Relaxed crystal structures

RbMoSbO6 (Ima2), relaxed in r2SCAN:
{"group": "Ima2", "cell": {"a": 7.177, "b": 10.039, "c": 7.651}, "sites": [["Rb", "4b", 0.25, 0.1366, 0], ["Mo", "4b", 0.25, 0.7349, 0.2207], ["Sb", "4a", 0, 0, 0.4311], ["O", "4b", 0.25, 0.0781, 0.4261], ["O", "4b", 0.25, 0.6725, 0.4318], ["O", "8c", 0.0645, 0.6288, 0.1172], ["O", "8c", 0.0654, 0.631, 0.7473]]}

Rb8CrMo7Sb8O48 (Cm), relaxed in r2SCAN:
{"group": "Cm", "cell": {"a": 15.358, "b": 14.321, "c": 9.971, "beta": 90.47}, "sites": [["Rb", "2a", 0, 0, 0.1366], ["Rb", "2a", 0.5015, 0, 0.1337], ["Rb", "2a", 0.2499, 0, 0.363], ["Rb", "2a", 0.7536, 0, 0.3616], ["Rb", "4b", 0.0029, 0.244, 0.8635], ["Rb", "4b", 0.251, 0.2514, 0.6345], ["Cr", "2a", 0.1153, 0, 0.731], ["Mo", "2a", 0.6114, 0, 0.7312], ["Mo", "2a", 0.3621, 0, 0.763], ["Mo", "2a", 0.8611, 0, 0.7681], ["Mo", "4b", 0.1104, 0.2485, 0.2629], ["Mo", "4b", 0.3608, 0.2516, 0.2332], ["Sb", "4b", 0.2156, 0.1242, 0.9955], ["Sb", "4b", 0.7142, 0.1252, -0.0019], ["Sb", "4b", 0.4658, 0.1254, 0.497], ["Sb", "4b", 0.9686, 0.1239, 0.503], ["O", "2a", 0.2154, 0, 0.0769], ["O", "2a", 0.7102, 0, 0.077], ["O", "2a", 0.4631, 0, 0.4182], ["O", "2a", 0.9641, 0, 0.4215], ["O", "4b", 0.2106, 0.2493, 0.918], ["O", "4b", 0.4665, 0.2503, 0.5787], ["O", "2a", 0.2118, 0, 0.6708], ["O", "2a", 0.7159, 0, 0.6679], ["O", "2a", 0.4667, 0, 0.8274], ["O", "2a", 0.9625, 0, 0.8403], ["O", "4b", 0.2158, 0.2498, 0.326], ["O", "4b", 0.4655, 0.2526, 0.1696], ["O", "4b", 0.0618, 0.0885, 0.6339], ["O", "4b", 0.5588, 0.0926, 0.6252], ["O", "4b", 0.3089, 0.0928, 0.8672], ["O", "4b", 0.8065, 0.0936, 0.87], ["O", "4b", 0.0606, 0.1556, 0.3722], ["O", "4b", 0.5579, 0.1585, 0.3676], ["O", "4b", 0.3085, 0.1594, 0.1248], ["O", "4b", 0.807, 0.155, 0.1297], ["O", "4b", 0.3737, 0.0923, 0.6275], ["O", "4b", 0.8767, 0.0925, 0.633], ["O", "4b", 0.1261, 0.0878, 0.8595], ["O", "4b", 0.6228, 0.0926, 0.8658], ["O", "4b", 0.3734, 0.1577, 0.3665], ["O", "4b", 0.8763, 0.1579, 0.3699], ["O", "4b", 0.1233, 0.1561, 0.1268], ["O", "4b", 0.6226, 0.1592, 0.1278]]}

Rb7TlCrMo7Sb8O48 (Cm), relaxed in r2SCAN:
{"group": "Cm", "cell": {"a": 15.38, "b": 14.323, "c": 9.962, "beta": 90.48}, "sites": [["Tl", "2a", 0.015, 0, 0.1467], ["Rb", "2a", 0.5019, 0, 0.1336], ["Rb", "2a", 0.2523, 0, 0.3636], ["Rb", "2a", 0.7582, 0, 0.358], ["Rb", "4b", 0.0022, 0.2415, 0.8657], ["Rb", "4b", 0.2511, 0.2521, 0.6343], ["Cr", "2a", 0.1158, 0, 0.7306], ["Mo", "2a", 0.6117, 0, 0.7304], ["Mo", "2a", 0.3623, 0, 0.7639], ["Mo", "2a", 0.8617, 0, 0.7686], ["Mo", "4b", 0.1099, 0.2491, 0.263], ["Mo", "4b", 0.3605, 0.2517, 0.2334], ["Sb", "4b", 0.2156, 0.1243, 0.9958], ["Sb", "4b", 0.7143, 0.1251, -0.0025], ["Sb", "4b", 0.4654, 0.1253, 0.4975], ["Sb", "4b", 0.9689, 0.124, 0.503], ["O", "2a", 0.2138, 0, 0.0773], ["O", "2a", 0.7095, 0, 0.0768], ["O", "2a", 0.4626, 0, 0.4184], ["O", "2a", 0.9643, 0, 0.4207], ["O", "4b", 0.2108, 0.2493, 0.918], ["O", "4b", 0.4671, 0.2502, 0.579], ["O", "2a", 0.2121, 0, 0.6703], ["O", "2a", 0.7159, 0, 0.6669], ["O", "2a", 0.4667, 0, 0.8281], ["O", "2a", 0.963, 0, 0.8401], ["O", "4b", 0.215, 0.25, 0.3264], ["O", "4b", 0.4649, 0.2519, 0.1694], ["O", "4b", 0.0622, 0.0884, 0.6331], ["O", "4b", 0.5587, 0.0925, 0.6247], ["O", "4b", 0.3091, 0.0926, 0.8684], ["O", "4b", 0.8067, 0.0937, 0.8699], ["O", "4b", 0.0602, 0.1553, 0.371], ["O", "4b", 0.5574, 0.1586, 0.3674], ["O", "4b", 0.3078, 0.1587, 0.1262], ["O", "4b", 0.806, 0.1559, 0.1301], ["O", "4b", 0.3736, 0.0923, 0.6284], ["O", "4b", 0.8772, 0.0925, 0.633], ["O", "4b", 0.1268, 0.0878, 0.8587], ["O", "4b", 0.6231, 0.0927, 0.8651], ["O", "4b", 0.3731, 0.1576, 0.3671], ["O", "4b", 0.8763, 0.1586, 0.3706], ["O", "4b", 0.1225, 0.1553, 0.1265], ["O", "4b", 0.6224, 0.1598, 0.1268]]}

Rb7AgCrMo7Sb8O48 (Cm), relaxed in r2SCAN:
{"group": "Cm", "cell": {"a": 15.404, "b": 14.322, "c": 9.943, "beta": 90.38}, "sites": [["Ag", "2a", 0.0628, 0, 0.215], ["Rb", "2a", 0.5022, 0, 0.1325], ["Rb", "2a", 0.2595, 0, 0.3696], ["Rb", "2a", 0.7642, 0, 0.3535], ["Rb", "4b", 0.0008, 0.2367, 0.8688], ["Rb", "4b", 0.2506, 0.2526, 0.6342], ["Cr", "2a", 0.116, 0, 0.7313], ["Mo", "2a", 0.6115, 0, 0.7292], ["Mo", "2a", 0.3612, 0, 0.7671], ["Mo", "2a", 0.862, 0, 0.7649], ["Mo", "4b", 0.1101, 0.2522, 0.2632], ["Mo", "4b", 0.3608, 0.2518, 0.2326], ["Sb", "4b", 0.2137, 0.1243, 0.9987], ["Sb", "4b", 0.7154, 0.125, -0.0052], ["Sb", "4b", 0.4638, 0.1254, 0.4994], ["Sb", "4b", 0.9706, 0.1242, 0.5013], ["O", "2a", 0.212, 0, 0.0814], ["O", "2a", 0.7102, 0, 0.0749], ["O", "2a", 0.4605, 0, 0.4192], ["O", "2a", 0.9702, 0, 0.4147], ["O", "4b", 0.2103, 0.2487, 0.9183], ["O", "4b", 0.4669, 0.2505, 0.5794], ["O", "2a", 0.2122, 0, 0.6708], ["O", "2a", 0.7151, 0, 0.6636], ["O", "2a", 0.4658, 0, 0.8302], ["O", "2a", 0.9628, 0, 0.8351], ["O", "4b", 0.2149, 0.2542, 0.3264], ["O", "4b", 0.4648, 0.2484, 0.1684], ["O", "4b", 0.0623, 0.0885, 0.6331], ["O", "4b", 0.5576, 0.0924, 0.6248], ["O", "4b", 0.308, 0.0922, 0.8718], ["O", "4b", 0.8068, 0.0944, 0.8655], ["O", "4b", 0.0625, 0.1561, 0.3718], ["O", "4b", 0.5561, 0.158, 0.368], ["O", "4b", 0.306, 0.1582, 0.1288], ["O", "4b", 0.8067, 0.1565, 0.1273], ["O", "4b", 0.3724, 0.0925, 0.6305], ["O", "4b", 0.8773, 0.0917, 0.6276], ["O", "4b", 0.127, 0.0878, 0.8587], ["O", "4b", 0.6235, 0.0928, 0.8638], ["O", "4b", 0.3721, 0.1586, 0.3691], ["O", "4b", 0.8784, 0.158, 0.368], ["O", "4b", 0.1204, 0.1534, 0.1301], ["O", "4b", 0.6231, 0.1604, 0.1242]]}

Rb8AuMo8Sb7O48 (C2), relaxed in r2SCAN:
{"group": "C2", "cell": {"a": 14.34, "b": 15.268, "c": 10.042, "beta": 89.82}, "sites": [["Au", "2a", 0, 0.2137, 0], ["Sb", "2a", 0, 0.7158, 0], ["Sb", "2b", 0, 0.4656, 0.5], ["Sb", "2b", 0, 0.9658, 0.5], ["Sb", "4c", 0.2491, 0.2159, 0.0009], ["Sb", "4c", 0.2499, 0.4653, 0.5011], ["Rb", "4c", 0.126, 0.0004, 0.134], ["Rb", "4c", 0.1248, 0.498, 0.1356], ["Rb", "4c", 0.1241, 0.2477, 0.3645], ["Rb", "4c", 0.1247, 0.7496, 0.3628], ["Mo", "4c", 0.1252, 0.1102, 0.7357], ["Mo", "4c", 0.1245, 0.6103, 0.7353], ["Mo", "4c", 0.1236, 0.3597, 0.7659], ["Mo", "4c", 0.1251, 0.8601, 0.7641], ["O", "4c", 0.1256, 0.2113, 0.0854], ["O", "4c", 0.1255, 0.7135, 0.0771], ["O", "4c", 0.1253, 0.463, 0.4223], ["O", "4c", 0.125, 0.9636, 0.4215], ["O", "4c", 0.125, 0.2164, 0.6746], ["O", "4c", 0.1247, 0.7162, 0.6731], ["O", "4c", 0.1232, 0.4661, 0.8272], ["O", "4c", 0.1255, 0.9662, 0.8257], ["O", "4c", 0.0319, 0.0589, 0.6297], ["O", "4c", 0.0318, 0.5587, 0.6288], ["O", "4c", 0.0308, 0.3081, 0.8712], ["O", "4c", 0.0321, 0.809, 0.8711], ["O", "4c", 0.2173, 0.0589, 0.6281], ["O", "4c", 0.2175, 0.5589, 0.6286], ["O", "4c", 0.2167, 0.3088, 0.8725], ["O", "4c", 0.2179, 0.809, 0.8702], ["O", "4c", 0.032, 0.3733, 0.6313], ["O", "4c", 0.0326, 0.8737, 0.6306], ["O", "4c", 0.0295, 0.1201, 0.8688], ["O", "4c", 0.0317, 0.6236, 0.8689], ["O", "4c", 0.2172, 0.3735, 0.6328], ["O", "4c", 0.2174, 0.873, 0.6293], ["O", "4c", 0.2161, 0.1235, 0.8703], ["O", "4c", 0.2164, 0.6235, 0.8691]]}

Rb8WMo8Sb6TeO48 (C2), relaxed in r2SCAN:
{"group": "C2", "cell": {"a": 14.43, "b": 15.335, "c": 10.076, "beta": 90.28}, "sites": [["Te", "2a", 0, 0.2094, 0], ["W", "2a", 0, 0.7177, 0], ["Sb", "2b", 0, 0.4709, 0.5], ["Sb", "2b", 0, 0.9627, 0.5], ["Sb", "4c", 0.2491, 0.2146, -0.0028], ["Sb", "4c", 0.2492, 0.4647, 0.5023], ["Rb", "4c", 0.1277, 0.0001, 0.1396], ["Rb", "4c", 0.1221, 0.5014, 0.138], ["Rb", "4c", 0.1167, 0.2548, 0.3657], ["Rb", "4c", 0.1288, 0.7503, 0.3634], ["Mo", "4c", 0.1251, 0.1093, 0.7311], ["Mo", "4c", 0.1278, 0.6094, 0.737], ["Mo", "4c", 0.1218, 0.3626, 0.7665], ["Mo", "4c", 0.1288, 0.8595, 0.7636], ["O", "4c", 0.1302, 0.2014, 0.0825], ["O", "4c", 0.1233, 0.7174, 0.0709], ["O", "4c", 0.1254, 0.4722, 0.4224], ["O", "4c", 0.1248, 0.9586, 0.4228], ["O", "4c", 0.1204, 0.2143, 0.6683], ["O", "4c", 0.1296, 0.7157, 0.6785], ["O", "4c", 0.1211, 0.4683, 0.8302], ["O", "4c", 0.1283, 0.9644, 0.8262], ["O", "4c", 0.0312, 0.0551, 0.629], ["O", "4c", 0.0324, 0.5633, 0.6315], ["O", "4c", 0.0248, 0.3118, 0.8485], ["O", "4c", 0.0357, 0.8065, 0.8757], ["O", "4c", 0.2151, 0.0587, 0.6219], ["O", "4c", 0.2194, 0.5586, 0.6343], ["O", "4c", 0.2142, 0.3085, 0.8725], ["O", "4c", 0.2179, 0.8076, 0.8735], ["O", "4c", 0.0341, 0.3795, 0.6246], ["O", "4c", 0.0346, 0.8707, 0.6321], ["O", "4c", 0.0348, 0.1177, 0.8686], ["O", "4c", 0.0316, 0.6322, 0.8724], ["O", "4c", 0.2162, 0.374, 0.6299], ["O", "4c", 0.2201, 0.874, 0.6326], ["O", "4c", 0.2207, 0.1257, 0.8599], ["O", "4c", 0.21, 0.619, 0.881]]}

Rb8WMo8Sb6TeO48 (P1), relaxed in HSEsol:
{"group": "P1", "cell": {"a": 10.498, "b": 10.46, "c": 9.914, "alpha": 90.16, "beta": 90.24, "gamma": 94.06}, "sites": [["Te", "1a", 0.7868, 0.2144, -0.0091], ["W", "1a", 0.2831, 0.7209, 0.0107], ["Sb", "1a", 0.53, 0.4661, 0.5036], ["Sb", "1a", 0.036, 0.9622, 0.5023], ["Sb", "1a", 0.0388, 0.4657, 0.9946], ["Sb", "1a", 0.5418, 0.9709, -0.0046], ["Sb", "1a", 0.7765, 0.7211, 0.4997], ["Sb", "1a", 0.2898, 0.2094, 0.4963], ["Rb", "1a", 0.1293, 0.135, 0.139], ["Rb", "1a", 0.8664, 0.8866, 0.8586], ["Rb", "1a", 0.6176, 0.6335, 0.141], ["Rb", "1a", 0.3741, 0.3867, 0.8618], ["Rb", "1a", 0.8535, 0.3782, 0.3531], ["Rb", "1a", 0.6236, 0.1353, 0.6198], ["Rb", "1a", 0.3737, 0.8833, 0.3629], ["Rb", "1a", 0.1111, 0.6322, 0.6428], ["Mo", "1a", 0.0189, 0.2377, 0.7269], ["Mo", "1a", 0.7764, 0.9873, 0.2557], ["Mo", "1a", 0.5109, 0.7353, 0.7387], ["Mo", "1a", 0.2619, 0.478, 0.2694], ["Mo", "1a", 0.7647, 0.4897, 0.7649], ["Mo", "1a", 0.5167, 0.252, 0.2263], ["Mo", "1a", 0.2665, 0.9859, 0.7673], ["Mo", "1a", 0.0098, 0.7242, 0.2443], ["O", "1a", 0.9251, 0.3364, 0.0724], ["O", "1a", 0.6687, 0.0751, 0.898], ["O", "1a", 0.4078, 0.8474, 0.0676], ["O", "1a", 0.1645, 0.5957, 0.9292], ["O", "1a", 0.6559, 0.5898, 0.425], ["O", "1a", 0.4044, 0.3411, 0.58], ["O", "1a", 0.1633, 0.0826, 0.4227], ["O", "1a", 0.9126, 0.8343, 0.5778], ["O", "1a", 0.9159, 0.3395, 0.6599], ["O", "1a", 0.6849, 0.1104, 0.3021], ["O", "1a", 0.4083, 0.8391, 0.6742], ["O", "1a", 0.1573, 0.5852, 0.3266], ["O", "1a", 0.6602, 0.5872, 0.8366], ["O", "1a", 0.395, 0.3452, 0.1771], ["O", "1a", 0.1639, 0.0901, 0.8305], ["O", "1a", 0.9061, 0.8234, 0.1767], ["O", "1a", 0.9769, 0.0867, 0.6328], ["O", "1a", 0.9125, 0.02, 0.3748], ["O", "1a", 0.4721, 0.5888, 0.6361], ["O", "1a", 0.4055, 0.5258, 0.3714], ["O", "1a", 0.7323, 0.335, 0.8584], ["O", "1a", 0.6401, 0.3321, 0.1378], ["O", "1a", 0.2308, 0.8414, 0.8753], ["O", "1a", 0.1615, 0.7713, 0.1281], ["O", "1a", 0.1605, 0.2676, 0.6234], ["O", "1a", 0.7225, 0.8421, 0.3684], ["O", "1a", 0.655, 0.7762, 0.6326], ["O", "1a", 0.2195, 0.3394, 0.3729], ["O", "1a", 0.9125, 0.5258, 0.8674], ["O", "1a", 0.4923, 0.1075, 0.1176], ["O", "1a", 0.4101, 0.0254, 0.8715], ["O", "1a", 0.9814, 0.5873, 0.1296], ["O", "1a", 0.6554, 0.411, 0.6349], ["O", "1a", 0.587, 0.3369, 0.3832], ["O", "1a", 0.1591, 0.9047, 0.6344], ["O", "1a", 0.0934, 0.834, 0.3706], ["O", "1a", 0.9118, 0.1618, 0.8661], ["O", "1a", 0.8664, 0.0551, 0.1194], ["O", "1a", 0.4024, 0.6648, 0.8748], ["O", "1a", 0.3379, 0.6033, 0.1324], ["O", "1a", 0.8353, 0.5946, 0.6314], ["O", "1a", 0.4083, 0.1558, 0.3647], ["O", "1a", 0.3447, 0.0876, 0.6309], ["O", "1a", 0.9053, 0.652, 0.3747], ["O", "1a", 0.0981, 0.3465, 0.8593], ["O", "1a", 0.6535, 0.9078, 0.1328], ["O", "1a", 0.591, 0.8322, 0.8752], ["O", "1a", 0.1695, 0.4116, 0.1226]]}

Rb8OsMo7Sb8O48 (Cm), relaxed in HSEsol:
{"group": "Cm", "cell": {"a": 15.04, "b": 14.249, "c": 9.965, "beta": 90.02}, "sites": [["Rb", "2a", 0.001, 0, 0.1375], ["Rb", "2a", 0.5, 0, 0.1366], ["Rb", "2a", 0.2481, 0, 0.3608], ["Rb", "2a", 0.7523, 0, 0.3564], ["Rb", "4b", -0.0005, 0.2516, 0.8567], ["Rb", "4b", 0.2474, 0.2484, 0.6354], ["Os", "2a", 0.101, 0, 0.7385], ["Mo", "2a", 0.6079, 0, 0.732], ["Mo", "2a", 0.356, 0, 0.7609], ["Mo", "2a", 0.858, 0, 0.7596], ["Mo", "4b", 0.1081, 0.2511, 0.2618], ["Mo", "4b", 0.3582, 0.2504, 0.2322], ["Sb", "4b", 0.2127, 0.1251, -0.0028], ["Sb", "4b", 0.7139, 0.1249, -0.0032], ["Sb", "4b", 0.4622, 0.1248, 0.4969], ["Sb", "4b", 0.9648, 0.1253, 0.4976], ["O", "2a", 0.2116, 0, 0.0745], ["O", "2a", 0.7113, 0, 0.0736], ["O", "2a", 0.4602, 0, 0.4194], ["O", "2a", 0.9629, 0, 0.4212], ["O", "4b", 0.2116, 0.2504, 0.9198], ["O", "4b", 0.4595, 0.2495, 0.5741], ["O", "2a", 0.2083, 0, 0.6731], ["O", "2a", 0.7146, 0, 0.6716], ["O", "2a", 0.4626, 0, 0.8213], ["O", "2a", 0.9674, 0, 0.8166], ["O", "4b", 0.2147, 0.2519, 0.3222], ["O", "4b", 0.4647, 0.2496, 0.1717], ["O", "4b", 0.0571, 0.0979, 0.63], ["O", "4b", 0.5556, 0.092, 0.6261], ["O", "4b", 0.305, 0.0924, 0.8667], ["O", "4b", 0.8077, 0.0916, 0.8677], ["O", "4b", 0.0579, 0.1584, 0.369], ["O", "4b", 0.556, 0.1573, 0.3684], ["O", "4b", 0.3066, 0.1588, 0.1248], ["O", "4b", 0.8073, 0.1567, 0.1257], ["O", "4b", 0.3686, 0.0915, 0.6261], ["O", "4b", 0.8709, 0.0917, 0.6271], ["O", "4b", 0.1186, 0.0951, 0.8683], ["O", "4b", 0.6214, 0.0917, 0.8657], ["O", "4b", 0.3702, 0.1581, 0.3656], ["O", "4b", 0.8726, 0.1578, 0.3657], ["O", "4b", 0.1213, 0.1586, 0.1289], ["O", "4b", 0.6212, 0.1576, 0.1273]]}

Rb8WMo8Sb6TeO48 (C2), relaxed in r2SCAN:
{"group": "C2", "cell": {"a": 14.457, "b": 15.312, "c": 12.465, "beta": 125.98}, "sites": [["Te", "2a", 0, 0.2265, 0], ["W", "2b", 0, 0.9687, 0.5], ["Sb", "2a", 0, 0.72, 0], ["Sb", "2b", 0, 0.4707, 0.5], ["Sb", "4c", 0.2522, 0.2146, -0.0012], ["Sb", "4c", 0.7521, 0.4651, 0.5015], ["Rb", "4c", 0.1959, -0.0022, 0.1329], ["Rb", "4c", 0.1932, 0.5029, 0.1419], ["Rb", "4c", 0.3068, 0.2526, 0.3639], ["Rb", "4c", 0.3063, 0.7525, 0.3662], ["Mo", "4c", 0.9907, 0.1106, 0.7378], ["Mo", "4c", 0.9913, 0.6109, 0.7373], ["Mo", "4c", 0.0103, 0.3612, 0.7628], ["Mo", "4c", 0.0059, 0.8607, 0.7625], ["O", "4c", 0.1702, 0.2176, 0.0774], ["O", "4c", 0.1644, 0.7143, 0.0797], ["O", "4c", 0.3423, 0.4572, 0.4299], ["O", "4c", 0.3359, 0.969, 0.4217], ["O", "4c", 0.9627, 0.2163, 0.673], ["O", "4c", 0.9587, 0.7163, 0.6741], ["O", "4c", 0.0419, 0.4659, 0.827], ["O", "4c", 0.038, 0.967, 0.8221], ["O", "4c", 0.8453, 0.0605, 0.6138], ["O", "4c", 0.8473, 0.5558, 0.6364], ["O", "4c", 0.9595, 0.3147, 0.8634], ["O", "4c", 0.9642, 0.8114, 0.8693], ["O", "4c", 0.0316, 0.0508, 0.6249], ["O", "4c", 0.029, 0.5619, 0.6285], ["O", "4c", 0.1527, 0.3082, 0.8699], ["O", "4c", 0.149, 0.8089, 0.8741], ["O", "4c", 0.8491, 0.3728, 0.6277], ["O", "4c", 0.8457, 0.8743, 0.6307], ["O", "4c", 0.9584, 0.1169, 0.8552], ["O", "4c", 0.9679, 0.6265, 0.8706], ["O", "4c", 0.0326, 0.3777, 0.6293], ["O", "4c", 0.0283, 0.8749, 0.6285], ["O", "4c", 0.1513, 0.1233, 0.8655], ["O", "4c", 0.1502, 0.622, 0.8716]]}

Rb8WMo8Sb6TeO48 (C2), relaxed in HSEsol:
{"group": "C2", "cell": {"a": 14.267, "b": 15.252, "c": 12.215, "beta": 125.97}, "sites": [["Te", "2a", 0, 0.2187, 0], ["W", "2b", 0, 0.9709, 0.5], ["Sb", "2a", 0, 0.7179, 0], ["Sb", "2b", 0, 0.4661, 0.5], ["Sb", "4c", 0.2497, 0.2144, -0.0015], ["Sb", "4c", 0.7483, 0.4671, 0.4958], ["Rb", "4c", 0.1933, 0.0084, 0.141], ["Rb", "4c", 0.1953, 0.5073, 0.1416], ["Rb", "4c", 0.3048, 0.258, 0.3616], ["Rb", "4c", 0.3027, 0.7589, 0.3594], ["Mo", "4c", 0.9895, 0.115, 0.7346], ["Mo", "4c", 0.9913, 0.6116, 0.7334], ["Mo", "4c", 0.0078, 0.3618, 0.7642], ["Mo", "4c", 0.0091, 0.8613, 0.7653], ["O", "4c", 0.1607, 0.2178, 0.075], ["O", "4c", 0.1638, 0.7144, 0.0785], ["O", "4c", 0.3405, 0.4615, 0.4287], ["O", "4c", 0.3373, 0.9581, 0.4221], ["O", "4c", 0.9535, 0.2158, 0.661], ["O", "4c", 0.9591, 0.715, 0.6677], ["O", "4c", 0.0415, 0.4648, 0.8311], ["O", "4c", 0.0405, 0.965, 0.8295], ["O", "4c", 0.8419, 0.0562, 0.6372], ["O", "4c", 0.8472, 0.5575, 0.6299], ["O", "4c", 0.9652, 0.3077, 0.8716], ["O", "4c", 0.9677, 0.8086, 0.8693], ["O", "4c", 0.0263, 0.0527, 0.6235], ["O", "4c", 0.0314, 0.5571, 0.6295], ["O", "4c", 0.1497, 0.3069, 0.8706], ["O", "4c", 0.1528, 0.8066, 0.8702], ["O", "4c", 0.8493, 0.3767, 0.6331], ["O", "4c", 0.8495, 0.8721, 0.6288], ["O", "4c", 0.964, 0.1299, 0.8728], ["O", "4c", 0.9696, 0.6257, 0.8693], ["O", "4c", 0.0319, 0.3743, 0.6319], ["O", "4c", 0.0321, 0.8786, 0.6302], ["O", "4c", 0.1544, 0.1231, 0.8703], ["O", "4c", 0.1513, 0.6253, 0.8658]]}
